Relaxed structures: Fm-3m NaCl(100) on P42/mnm TiO2(100)

5 cells of NaCl(100) on 6 of TiO2(100), with [031] along [001]; the film is strained by +4.5% and +1.1% in the plane and −0.9% along its normal. The learned potential PET-MAD placed the film on the substrate, for up to three pairs of terminations. DFT then relaxed up to 6 Å on each side of the interface, with the rest of the substrate held and the rest of the film rigid, and the same atoms of each slab alone.

The interface (35 Cl, 35 Na, 96 O and 48 Ti atoms), relaxed in r2SCAN+rVV10:
214
Lattice="8.8722 0 0 0 9.175 0 0 0 50.4" pbc="T T F"
O 2.956 1.715 6.692
O 5.913 1.715 6.692
O 8.87 1.715 6.692
O 2.956 6.302 6.692
O 5.913 6.302 6.692
O 8.87 6.302 6.692
Ti 1.475 2.211 7.667
Ti 4.433 2.211 7.667
Ti 7.39 2.211 7.667
Ti 1.475 6.798 7.667
Ti 4.433 6.798 7.667
Ti 7.39 6.798 7.667
O 0.003 3.413 8.449
O 2.96 3.413 8.449
O 5.918 3.413 8.449
O 0.003 8 8.449
O 2.96 8 8.449
O 5.918 8 8.449
O 1.48 1.005 9.035
O 4.437 1.005 9.035
O 7.394 1.005 9.035
O 1.48 5.592 9.035
O 4.437 5.592 9.035
O 7.394 5.592 9.035
Ti 2.948 4.555 9.909
Ti 5.905 4.555 9.909
Ti 8.863 4.555 9.909
Ti 2.948 9.142 9.909
Ti 5.905 9.142 9.909
Ti 8.863 9.142 9.909
O 1.478 3.74 10.804
O 4.436 3.74 10.804
O 7.393 3.74 10.804
O 1.478 8.327 10.804
O 4.436 8.327 10.804
O 7.393 8.327 10.804
O 0.001 1.45 11.318
O 2.958 1.45 11.318
O 5.915 1.45 11.318
O 0.001 6.037 11.318
O 2.958 6.037 11.318
O 5.915 6.037 11.318
Ti 1.479 2.294 12.222
Ti 4.436 2.294 12.222
Ti 7.394 2.294 12.222
Ti 1.479 6.881 12.222
Ti 4.436 6.881 12.222
Ti 7.394 6.881 12.222
O 0 3.192 13.12
O 2.957 3.192 13.12
O 5.915 3.192 13.12
O 0 7.779 13.12
O 2.957 7.779 13.12
O 5.915 7.779 13.12
O 1.479 0.898 13.618
O 4.436 0.898 13.618
O 7.394 0.898 13.618
O 1.479 5.485 13.618
O 4.436 5.485 13.618
O 7.394 5.485 13.618
Ti 0 0 14.516
Ti 2.957 0 14.516
Ti 5.915 0 14.516
Ti 0 4.588 14.516
Ti 2.957 4.588 14.516
Ti 5.915 4.588 14.516
O 1.479 3.689 15.414
O 4.436 3.689 15.414
O 7.394 3.689 15.414
O 1.479 8.277 15.414
O 4.436 8.277 15.414
O 7.394 8.277 15.414
O 0 1.396 15.912
O 2.957 1.396 15.912
O 5.915 1.396 15.912
O 0 5.983 15.912
O 2.957 5.983 15.912
O 5.915 5.983 15.912
Ti 1.479 2.294 16.81
Ti 4.436 2.294 16.81
Ti 7.394 2.294 16.81
Ti 1.479 6.881 16.81
Ti 4.436 6.881 16.81
Ti 7.394 6.881 16.81
O 0 3.192 17.708
O 2.957 3.192 17.708
O 5.915 3.192 17.708
O 0 7.779 17.708
O 2.957 7.779 17.708
O 5.915 7.779 17.708
O 1.479 0.898 18.205
O 4.436 0.898 18.205
O 7.394 0.898 18.205
O 1.479 5.485 18.205
O 4.436 5.485 18.205
O 7.394 5.485 18.205
Ti 0 0 19.104
Ti 2.957 0 19.104
Ti 5.915 0 19.104
Ti 0 4.588 19.104
Ti 2.957 4.588 19.104
Ti 5.915 4.588 19.104
O 1.475 3.73 20.006
O 4.439 3.712 20.004
O 7.391 3.719 20.01
O 1.48 8.316 19.977
O 4.435 8.321 20.004
O 7.39 8.321 19.99
O 2.967 1.427 20.531
O 8.861 1.434 20.529
O 2.997 6.017 20.5
O 5.904 6.026 20.54
O 8.839 6.023 20.479
O 5.909 1.411 20.557
Ti 1.478 6.791 21.315
Ti 4.429 2.231 21.447
Ti 1.475 2.272 21.419
Ti 7.391 2.256 21.43
Ti 4.477 6.925 21.448
Ti 7.359 6.898 21.445
O 0.02 7.88 22.214
O 2.922 7.874 22.242
O 0.008 3.283 22.337
O 2.937 3.294 22.278
O 5.918 3.29 22.267
O 5.925 7.91 22.291
O 1.493 1.08 22.826
O 1.454 5.658 22.762
O 4.407 1.081 22.94
O 7.388 1.099 22.906
O 4.429 5.715 22.911
O 7.417 5.682 22.864
Ti 2.97 4.547 23.612
Ti 5.897 4.494 23.633
Ti 2.954 9.03 23.635
Ti 8.865 9.086 23.558
Ti 8.86 4.551 23.667
Ti 5.916 9.148 23.882
O 4.423 3.88 24.514
O 4.411 8.322 24.537
O 7.458 8.437 24.573
O 1.437 8.62 24.619
O 7.373 4.025 24.655
O 1.502 4.274 24.727
Cl 5.848 1.264 26.042
Na 7.036 3.66 26.996
Na 0.167 8.848 26.971
Na 1.643 5.244 27.126
Cl 7.914 6.322 27.077
Na 5.196 7.225 27.058
Na 3.37 1.894 27.198
Cl 0.69 2.419 27.151
Cl 4.324 4.608 27.337
Cl 2.733 8.185 27.348
Cl 3.5 1.749 29.917
Na 0.772 2.597 29.888
Cl 6.988 3.518 29.852
Cl 1.639 5.36 29.917
Na 7.888 6.302 29.871
Cl 5.291 7.312 29.904
Cl 8.731 9.047 29.855
Na 6.128 0.831 29.991
Na 4.344 4.539 29.97
Na 2.564 8.136 29.963
Cl 6.115 0.809 32.675
Na 3.454 1.727 32.675
Cl 0.792 2.644 32.675
Na 7.003 3.562 32.675
Cl 4.341 4.479 32.675
Na 1.679 5.397 32.675
Cl 7.89 6.314 32.675
Na 5.228 7.232 32.675
Cl 2.567 8.149 32.675
Na 8.777 9.067 32.675
Na 6.115 0.809 35.425
Cl 3.454 1.727 35.425
Na 0.792 2.644 35.425
Cl 7.003 3.562 35.425
Na 4.341 4.479 35.425
Cl 1.679 5.397 35.425
Na 7.89 6.314 35.425
Cl 5.228 7.232 35.425
Na 2.567 8.149 35.425
Cl 8.777 9.067 35.425
Cl 6.115 0.809 38.176
Na 3.454 1.727 38.176
Cl 0.792 2.644 38.176
Na 7.003 3.562 38.176
Cl 4.341 4.479 38.176
Na 1.679 5.397 38.176
Cl 7.89 6.314 38.176
Na 5.228 7.232 38.176
Cl 2.567 8.149 38.176
Na 8.777 9.067 38.176
Na 6.129 0.815 40.947
Cl 3.454 1.723 40.918
Na 0.805 2.65 40.947
Cl 7.003 3.558 40.918
Na 4.354 4.485 40.947
Cl 1.68 5.393 40.918
Na 7.903 6.32 40.947
Cl 5.229 7.228 40.918
Na 2.58 8.155 40.947
Cl 8.778 9.063 40.918
Na 3.459 1.726 43.629
Na 7.008 3.561 43.629
Na 1.684 5.396 43.629
Na 5.233 7.231 43.629
Na 8.782 9.066 43.629
Cl 6.119 0.806 43.731
Cl 0.795 2.641 43.731
Cl 4.344 4.476 43.731
Cl 7.893 6.311 43.731
Cl 2.57 8.146 43.731

The strained slab of Fm-3m NaCl(100) alone (35 Cl and 35 Na atoms), relaxed in r2SCAN+rVV10:
70
Lattice="8.8722 0 0 0 9.175 0 0 0 30.24" pbc="T T F"
Cl 6.095 0.838 6.823
Cl 0.769 2.677 6.82
Cl 4.319 4.508 6.815
Cl 7.868 6.348 6.823
Cl 2.546 8.179 6.814
Na 3.438 1.771 6.92
Na 6.984 3.588 6.92
Na 1.661 5.429 6.922
Na 5.204 7.273 6.922
Na 8.764 9.091 6.923
Na 6.094 0.841 9.596
Cl 3.428 1.757 9.628
Na 0.769 2.67 9.595
Cl 6.977 3.593 9.628
Na 4.322 4.514 9.594
Cl 1.657 5.431 9.629
Na 7.869 6.345 9.596
Cl 5.201 7.259 9.629
Na 2.545 8.177 9.59
Cl 8.755 9.1 9.631
Cl 6.088 0.843 12.37
Na 3.427 1.761 12.37
Cl 0.765 2.678 12.37
Na 6.976 3.596 12.37
Cl 4.314 4.513 12.37
Na 1.652 5.431 12.37
Cl 7.863 6.348 12.37
Na 5.201 7.266 12.37
Cl 2.54 8.183 12.37
Na 8.75 9.101 12.37
Na 6.088 0.843 15.121
Cl 3.427 1.761 15.121
Na 0.765 2.678 15.121
Cl 6.976 3.596 15.121
Na 4.314 4.513 15.121
Cl 1.652 5.431 15.121
Na 7.863 6.348 15.121
Cl 5.201 7.266 15.121
Na 2.54 8.183 15.121
Cl 8.75 9.101 15.121
Cl 6.088 0.843 17.871
Na 3.427 1.761 17.871
Cl 0.765 2.678 17.871
Na 6.976 3.596 17.871
Cl 4.314 4.513 17.871
Na 1.652 5.431 17.871
Cl 7.863 6.348 17.871
Na 5.201 7.266 17.871
Cl 2.54 8.183 17.871
Na 8.75 9.101 17.871
Na 6.102 0.849 20.642
Cl 3.427 1.757 20.613
Na 0.778 2.684 20.642
Cl 6.976 3.592 20.613
Na 4.327 4.519 20.642
Cl 1.653 5.427 20.613
Na 7.876 6.354 20.642
Cl 5.202 7.262 20.613
Na 2.553 8.189 20.642
Cl 8.751 9.097 20.613
Na 3.432 1.76 23.324
Na 6.981 3.595 23.324
Na 1.657 5.43 23.324
Na 5.206 7.265 23.324
Na 8.755 9.1 23.324
Cl 6.091 0.839 23.426
Cl 0.768 2.674 23.426
Cl 4.317 4.509 23.426
Cl 7.866 6.344 23.426
Cl 2.543 8.179 23.426
